Relaxed surfaces of ThSn2N (P4/nmm)

Miller indices refer to the conventional cell with roughly a = 4.2 Å, c = 11.4 Å. A slab's termination, or an adsorbate's site, needn't be the most stable one. Unless it was free, the lattice is the bulk crystal's, which may come from another functional.

A (001) slab (8 N, 16 Sn and 8 Th atoms), relaxed in r2SCAN+rVV10 with the first 20 atoms held:
32
Lattice="4.3275 0 0 0 8.655 0 0 0 36.1447" pbc="T T F"
N 1.082 1.082 12.941
N 3.246 3.246 12.941
N 1.082 5.409 12.941
N 3.246 7.573 12.941
Th 3.246 1.082 13.981
Th 3.246 5.409 13.981
Sn 1.082 3.246 15.895
Sn 1.082 7.573 15.895
Sn 1.082 1.082 18.072
Sn 3.246 3.246 18.072
Sn 1.082 5.409 18.072
Sn 3.246 7.573 18.072
Sn 3.246 1.082 20.25
Sn 3.246 5.409 20.25
Th 1.082 3.246 22.163
Th 1.082 7.573 22.163
N 1.082 1.082 23.204
N 3.246 3.246 23.204
N 1.082 5.409 23.204
N 3.246 7.573 23.204
Sn 3.246 4.665 7.162
Sn 1.082 6.563 8.348
Sn 3.246 2.555 9.193
Sn 3.246 5.388 10.037
Th 1.082 3.251 11.904
Th 1.082 7.517 11.9
Th 3.246 1.076 24.241
Th 3.246 5.465 24.245
Sn 1.082 7.595 26.108
Sn 1.082 1.773 26.952
Sn 3.246 6.42 27.796
Sn 1.082 8.318 28.983

A (001) slab (4 N, 8 Sn and 4 Th atoms), relaxed in r2SCAN+rVV10 with the first 7 atoms held:
16
Lattice="4.3275 0 0 0 4.3275 0 0 0 33.9673" pbc="T T F"
N 3.246 1.082 12.941
N 1.082 3.246 12.941
Th 3.246 3.246 13.981
Sn 1.082 1.082 15.895
Sn 3.246 1.082 18.072
Sn 1.082 3.246 18.072
Sn 3.246 3.246 20.25
Sn 3.246 1.082 7.848
Sn 1.082 3.246 7.848
Sn 3.246 3.246 10.003
Th 1.082 1.082 11.887
Th 1.082 1.082 22.236
N 3.246 1.082 23.205
N 1.082 3.246 23.205
Th 3.246 3.246 24.298
Sn 1.082 1.082 26.042
